Relaxed structures: Ge0.9375Sn0.0625/Si on Si0.71875Ge0.28125(110)

Each layer is strained to the substrate's lattice, and an alloy is one quasirandom cell.

Bulk Ge0.9375Sn0.0625, strained in its (110) plane (30 Ge and 2 Sn atoms), relaxed in r2SCAN+rVV10:
32
Lattice="7.7683 0 0 0 10.986 0 0 0 8.2473" pbc="T T T"
Ge 0.005 0.025 1.032
Ge 3.88 0.048 1.047
Ge 1.958 4.061 1.047
Ge 5.806 4.073 1.046
Ge 3.862 5.494 1.029
Ge 1.957 9.611 1.042
Ge 0.015 5.416 1.122
Ge 5.812 9.619 1.053
Ge 5.825 8.185 2.998
Ge 0.015 1.373 3.081
Ge 3.871 1.364 3.083
Ge 5.809 2.747 3.092
Ge 1.96 2.768 3.082
Ge 0.021 6.822 3.07
Ge 3.867 6.817 3.074
Ge 1.949 8.267 3.09
Ge 3.812 0.124 5.147
Ge 1.958 4.079 5.137
Ge 5.808 4.074 5.136
Ge 7.765 5.447 5.056
Ge 1.962 9.624 5.137
Sn 5.816 9.585 5.144
Ge 0.082 0.099 5.155
Ge 3.885 5.521 5.154
Ge 0.015 1.371 7.23
Ge 3.871 1.378 7.233
Ge 1.941 2.794 7.228
Ge 5.829 2.773 7.215
Sn 0.017 6.804 7.229
Ge 3.857 6.827 7.234
Ge 2.019 8.349 7.21
Ge 5.737 8.265 7.323

A superlattice of the two layers (60 Ge, 64 Si and 4 Sn atoms), relaxed in r2SCAN:
128
Lattice="7.7683 0 0 0 10.986 0 0 0 31.7778" pbc="T T T"
Ge 0.003 0.028 1.032
Ge 3.883 0.014 1.008
Ge 1.941 4.086 0.973
Ge 5.83 4.092 1.015
Ge 0.011 5.517 0.966
Ge 3.876 5.513 1.001
Ge 1.94 9.572 1.021
Ge 5.83 9.574 0.977
Ge 3.868 1.375 3.028
Ge 1.953 2.802 3.034
Ge 0.024 6.816 3.011
Ge 5.826 8.182 2.959
Ge 0.019 1.382 3.073
Ge 5.818 2.766 3.066
Ge 3.865 6.812 3.062
Ge 1.947 8.271 3.089
Ge 7.765 5.444 5.008
Ge 0.082 0.11 5.145
Ge 3.813 0.151 5.112
Ge 1.961 4.08 5.115
Ge 5.807 4.073 5.123
Ge 3.886 5.526 5.144
Ge 1.968 9.638 5.125
Sn 5.813 9.596 5.105
Ge 0.015 1.376 7.222
Ge 3.872 1.386 7.214
Ge 1.94 2.801 7.212
Ge 5.831 2.78 7.206
Sn 0.017 6.81 7.187
Ge 3.859 6.836 7.221
Ge 2.02 8.359 7.195
Ge 5.738 8.278 7.295
Ge 0.005 0.033 9.273
Ge 3.88 0.056 9.279
Ge 1.959 4.069 9.284
Ge 5.809 4.086 9.282
Ge 0.018 5.433 9.345
Ge 3.863 5.505 9.268
Ge 1.957 9.616 9.278
Ge 5.812 9.624 9.286
Ge 5.824 8.2 11.244
Ge 0.013 1.379 11.323
Ge 3.873 1.368 11.322
Ge 1.96 2.776 11.325
Ge 5.809 2.758 11.328
Ge 0.019 6.831 11.307
Ge 3.868 6.824 11.316
Ge 1.949 8.276 11.328
Ge 7.765 5.462 13.303
Ge 0.081 0.108 13.4
Ge 3.814 0.134 13.395
Ge 1.957 4.085 13.386
Ge 5.809 4.079 13.377
Ge 3.885 5.531 13.398
Ge 1.963 9.627 13.377
Sn 5.817 9.581 13.411
Ge 0.018 1.371 15.481
Ge 3.866 1.379 15.491
Ge 1.938 2.827 15.498
Ge 5.829 2.79 15.465
Sn 0.022 6.795 15.502
Ge 3.854 6.813 15.494
Ge 2.022 8.366 15.462
Ge 5.736 8.27 15.61
Si 3.88 0.022 17.485
Si 1.956 4.106 17.52
Si 5.807 4.108 17.478
Si 3.872 5.467 17.48
Si 1.957 9.657 17.468
Si 5.808 9.661 17.519
Si 0.001 10.976 17.452
Si 0.004 5.384 17.601
Si 3.885 1.37 19.404
Si 7.764 1.371 19.366
Si 1.949 2.708 19.399
Si 5.816 2.722 19.379
Si 3.885 6.877 19.367
Si 7.765 6.876 19.405
Si 1.942 8.23 19.356
Si 5.824 8.236 19.391
Si 1.939 4.124 21.286
Si 5.827 4.125 21.279
Si -0.001 5.49 21.307
Si 3.883 5.484 21.277
Si 1.938 9.606 21.278
Si 5.828 9.606 21.303
Si 3.884 10.957 21.296
Si 7.766 10.97 21.279
Si 0 1.373 23.189
Si 3.883 1.371 23.195
Si 1.942 2.735 23.194
Si 5.825 2.735 23.19
Si 0 6.864 23.215
Si 3.883 6.863 23.193
Si 1.94 8.225 23.194
Si 5.827 8.222 23.206
Si 1.943 4.115 25.105
Si 5.825 4.116 25.105
Si 0.001 5.475 25.113
Si 3.883 5.478 25.104
Si 1.942 9.612 25.104
Si 5.825 9.613 25.106
Si 0 10.975 25.103
Si 3.884 10.975 25.107
Si 0.001 1.373 27.016
Si 3.884 1.373 27.016
Si 1.943 2.733 27.014
Si 5.825 2.733 27.017
Si 0.001 6.863 27.014
Si 3.884 6.863 27.015
Si 1.942 8.226 27.016
Si 5.826 8.223 27.008
Si 1.943 4.119 28.921
Si 5.826 4.12 28.927
Si 0.001 5.473 28.916
Si 3.884 5.476 28.926
Si 1.943 9.618 28.925
Si 5.826 9.617 28.904
Si 3.886 10.969 28.92
Si 7.767 10.97 28.924
Si 3.888 1.378 30.816
Si 7.766 1.378 30.825
Si 1.943 2.706 30.805
Si 5.827 2.721 30.826
Si -0.001 6.885 30.793
Si 3.886 6.885 30.816
Si 1.942 8.218 30.819
Si 5.828 8.221 30.789
